Relaxed surfaces of Cs2Hf6O13 (C2/m)

Miller indices refer to the conventional cell with roughly a = 17.4 Å, b = 4.0 Å, c = 9.7 Å, beta = 100.0°. A slab's termination, or an adsorbate's site, needn't be the most stable one. Unless it was free, the lattice is the bulk crystal's, which may come from another functional.

A (100) slab (8 Cs, 24 Hf and 52 O atoms), relaxed in r2SCAN:
84
Lattice="8.0488 0 0 0 9.7165 0 0 0 33.5038" pbc="T T F"
O 0 0.463 8.514
Cs 1.913 2.605 8.811
Cs 6.136 2.605 8.811
O 0 7.188 9.62
O 4.024 7.274 9.622
Hf 0 9.203 10.093
O 4.024 4.105 10.511
Hf 4.024 9.054 10.508
O 0 4.083 10.599
O 4.024 1.367 10.788
O 2.009 9.05 10.834
O 6.04 9.05 10.834
Hf 0 6.011 11.111
Hf 4.024 5.96 11.085
O 0 1.197 11.272
O 2.033 6.155 11.702
O 6.015 6.155 11.702
Hf 4.024 2.811 12.122
Hf 0 2.818 12.222
O 4.024 8.105 12.299
O 0 7.903 12.377
O 2.033 3.079 12.676
O 6.016 3.079 12.676
Hf 1.935 8.317 12.825
Hf 6.114 8.317 12.825
O 4.024 4.942 13.082
O 0 4.98 13.195
Hf 2.021 5.13 13.704
Hf 6.028 5.13 13.704
O 1.955 0.134 13.979
O 6.094 0.134 13.979
O 4.024 2.08 14.174
O 0 2.19 14.31
O 2.068 6.98 14.342
O 5.981 6.98 14.342
Hf 2.023 2.003 14.813
Hf 6.026 2.003 14.813
O 2.07 4.017 15.286
O 5.978 4.017 15.286
Cs 4.024 8.515 16.047
Cs 0 8.485 16.124
O 2.051 1.509 16.752
O 5.998 1.509 16.752
Cs 0 4.249 17.38
Cs 4.024 4.219 17.457
O 2.07 8.717 18.218
O 5.978 8.717 18.218
Hf 2.023 1.014 18.691
Hf 6.026 1.014 18.691
O 0 0.827 19.193
O 2.068 5.754 19.162
O 5.981 5.754 19.162
O 4.024 0.937 19.33
O 1.955 2.883 19.525
O 6.094 2.883 19.525
Hf 2.021 7.603 19.8
Hf 6.028 7.603 19.8
O 0 7.754 20.309
O 4.024 7.792 20.422
Hf 1.935 4.417 20.679
Hf 6.114 4.417 20.679
O 2.033 9.655 20.827
O 6.016 9.655 20.827
O 0 4.831 21.127
O 4.024 4.629 21.205
Hf 0 0.199 21.281
Hf 4.024 0.206 21.382
O 2.033 6.579 21.801
O 6.015 6.579 21.801
O 0 1.82 22.232
Hf 0 6.723 22.392
Hf 4.024 6.774 22.419
O 4.024 1.651 22.716
O 2.009 3.684 22.669
O 6.04 3.684 22.669
O 0 8.651 22.905
Hf 4.024 3.68 22.996
O 4.024 8.629 22.993
Hf 0 3.531 23.411
O 0 5.546 23.883
O 4.024 5.46 23.882
Cs 1.913 0.413 24.692
Cs 6.136 0.413 24.692
O 0 2.554 24.99

A (100) slab (4 Cs, 12 Hf and 26 O atoms), relaxed in r2SCAN with the first 20 atoms held:
42
Lattice="4.0244 0 0 0 9.7165 0 0 0 32.8256" pbc="T T F"
O 2.012 6.933 12.447
O 2.012 4.074 12.866
O 0 8.888 12.87
Hf 2.012 8.755 13.405
O 2.012 1.055 13.912
Cs 0 5.551 14.59
O 2.012 8.208 15.332
Cs 0 1.148 16.074
O 2.012 5.644 16.752
Hf 2.012 7.66 17.259
O 2.012 2.625 17.798
O 0 7.528 17.794
O 2.012 9.483 18.217
Hf 2.012 4.516 18.327
O 0 4.685 18.87
Hf 2.012 1.318 19.357
O 2.012 6.581 19.358
O 0 1.627 19.867
Hf 0 6.89 19.868
O 2.012 3.523 20.355
O 0 4.275 8.183
Hf 0 6.098 8.985
O 0 1.117 9.187
O 2.012 6.052 9.346
Hf 0 2.972 9.65
O 0 7.997 9.598
O 2.012 3.21 10.28
Hf 0 9.557 10.708
O 0 5.142 10.812
O 2.012 0.141 11.3
Hf 2.012 5.357 11.373
O 0 2.058 11.736
Hf 2.012 2.155 12.303
Hf 0 3.692 20.93
O 0 8.418 21.009
O 2.012 0.686 21.42
O 0 5.595 21.46
Hf 0 0.529 21.941
O 0 2.595 22.542
Cs 2.012 7.31 23.157
O 0 9.629 23.749
Cs 2.012 1.873 24.603

A (010) slab (12 Cs, 36 Hf and 78 O atoms), relaxed in r2SCAN:
126
Lattice="9.7165 0 0 3.0173 17.1238 0 0 0 26.4411" pbc="T T F"
O 7.344 1.593 7.819
O 5.39 15.531 7.819
O 4.283 2.513 7.943
O 8.451 14.611 7.943
O 1.294 2.908 8.023
Cs 8.769 7.625 8.02
Cs 3.965 9.498 8.02
O 11.44 14.216 8.023
Hf 2.928 4.022 8.246
O 5.09 4.956 8.215
O 2.254 5.918 8.161
O 10.48 11.206 8.161
O 7.644 12.168 8.215
Hf 9.806 13.101 8.246
Hf 6.146 3.122 8.258
O 8.143 3.997 8.328
O 4.59 13.127 8.328
Hf 6.588 14.002 8.258
Hf 9.242 1.969 8.415
Hf 3.492 15.155 8.415
O 0 0 8.548
Cs 2.832 0.636 9.929
O 1.509 8.562 9.904
Cs 9.901 16.487 9.929
Hf 2.08 6.626 10.04
Hf 10.654 10.498 10.04
Hf 5.214 5.56 10.145
O 4.093 7.14 10.095
O 8.641 9.983 10.095
Hf 7.52 11.563 10.145
O 6.187 3.421 10.228
O 3.162 4.389 10.189
Hf 8.432 4.558 10.231
O 9.95 5.741 10.186
O 7.106 6.081 10.195
O 5.628 11.043 10.195
O 2.784 11.382 10.186
Hf 4.302 12.566 10.231
O 9.572 12.735 10.189
O 6.547 13.703 10.228
O 9.088 2.42 10.315
O 3.646 14.704 10.315
O 2.24 6.072 12.109
O 10.494 11.051 12.109
O 7.157 1.394 12.237
O 4.136 2.42 12.242
Hf 2.836 3.982 12.218
O 5.045 4.996 12.181
Cs 8.546 7.85 12.175
Cs 4.188 9.274 12.175
O 7.689 12.128 12.181
Hf 9.898 13.142 12.218
O 8.598 14.703 12.242
O 5.577 15.73 12.237
O 1.265 2.873 12.283
Hf 6.024 2.968 12.268
O 8.074 4.003 12.25
O 4.66 13.121 12.25
Hf 6.71 14.156 12.268
O 11.469 14.251 12.283
Hf 9.168 1.909 12.369
Hf 3.566 15.215 12.369
O 0 0 12.464
O 1.509 8.562 13.977
Hf 2.058 6.653 14.072
Hf 10.676 10.471 14.072
O 3.152 4.559 14.191
Hf 8.389 4.58 14.223
Hf 5.201 5.594 14.173
O 9.96 5.689 14.158
O 7.089 6.141 14.199
O 4.068 7.168 14.204
O 8.665 9.955 14.204
O 5.645 10.982 14.199
O 2.774 11.435 14.158
Hf 7.532 11.53 14.173
Hf 4.345 12.544 14.223
O 9.582 12.565 14.191
Cs 2.679 0.712 14.266
O 8.985 2.49 14.332
O 6.18 3.566 14.26
O 6.554 13.558 14.26
O 3.749 14.634 14.332
Cs 10.054 16.412 14.266
O 2.137 6.142 16.126
O 10.596 10.982 16.126
O 4.119 2.481 16.246
Hf 2.794 4.004 16.21
O 5.038 5.141 16.214
O 7.696 11.983 16.214
Hf 9.94 13.12 16.21
O 8.614 14.643 16.246
O 7.133 1.422 16.346
O 1.275 2.82 16.255
Hf 6.011 3.002 16.296
O 8.063 4.173 16.252
O 4.671 12.951 16.252
Hf 6.723 14.122 16.296
O 11.458 14.303 16.255
O 5.601 15.702 16.346
Hf 9.145 1.936 16.401
Hf 3.589 15.188 16.401
O 0 0 16.537
Cs 8.393 7.925 16.512
Cs 4.341 9.198 16.512
O 1.509 8.562 17.893
Hf 1.983 6.593 18.026
Hf 10.751 10.53 18.026
O 3.082 4.565 18.113
O 9.652 12.559 18.113
O 6.135 3.606 18.226
Hf 8.297 4.539 18.195
Hf 5.08 5.44 18.183
Hf 7.654 11.684 18.183
Hf 4.437 12.584 18.195
O 6.599 13.517 18.226
O 8.971 2.644 18.28
O 3.762 14.48 18.28
Cs 2.456 0.937 18.421
O 9.931 5.654 18.418
O 2.803 11.47 18.418
Cs 10.278 16.187 18.421
O 6.943 6.049 18.498
O 5.791 11.075 18.498
O 3.881 6.969 18.622
O 8.853 10.155 18.622

A (110) slab (6 Cs, 18 Hf and 39 O atoms), relaxed in r2SCAN:
63
Lattice="8.9236 0 0 -1.6427 9.5767 0 0 0 27.7936" pbc="T T F"
Cs 0.166 7.246 8.113
O 2.812 1.195 8.675
O 3.289 4.162 8.886
O 6.227 6.936 9.041
O 5.884 0.735 9.079
Hf 4.492 2.174 9.112
O 5.831 3.765 9.085
O 3.674 7.317 9.193
Hf 4.864 5.469 9.313
Hf 5.351 8.717 9.624
O 7.218 9.497 9.954
Hf 1.691 0.83 10.315
O 0.963 2.739 10.347
Hf 2.275 4.105 10.645
O 1.448 5.894 10.59
O 1.253 8.741 10.642
Hf 2.652 7.463 10.93
O 3.781 2.332 10.958
O 4.198 5.416 11.191
O 4.642 8.448 11.437
Cs 7.281 2.498 11.573
Cs -1.04 6.97 12.018
O 1.839 1.007 12.442
O 2.411 3.977 12.742
Hf 3.703 1.968 13.006
O 2.839 7.152 12.999
O 5.041 0.608 13.273
Hf 4.16 5.27 13.286
O 4.982 3.498 13.465
Hf 4.612 8.551 13.566
O 5.465 6.655 13.676
O 6.373 9.421 13.897
O 0.001 2.61 14.117
Hf 0.854 0.714 14.227
O 0.484 5.768 14.329
Hf 1.306 3.995 14.508
O 0.425 8.658 14.521
O 2.627 2.113 14.794
Hf 1.762 7.297 14.787
O 3.055 5.288 15.052
O 3.627 8.259 15.352
Cs 6.506 2.295 15.776
Cs 7.108 6.767 16.221
O 0.824 0.818 16.356
O 1.268 3.849 16.603
O 1.685 6.934 16.835
Hf 2.814 1.802 16.863
Hf 3.191 5.16 17.148
O 4.213 0.524 17.152
O 4.018 3.371 17.204
O 4.503 6.526 17.446
Hf 3.775 8.435 17.478
O 5.529 9.345 17.839
Hf 0.115 0.549 18.169
Hf 0.602 3.797 18.48
O 1.792 1.948 18.601
O -0.365 5.501 18.709
Hf 0.974 7.092 18.681
O -0.418 8.53 18.714
O 8.163 2.33 18.752
O 2.177 5.103 18.908
O 2.654 8.071 19.119
Cs 5.3 2.019 19.68
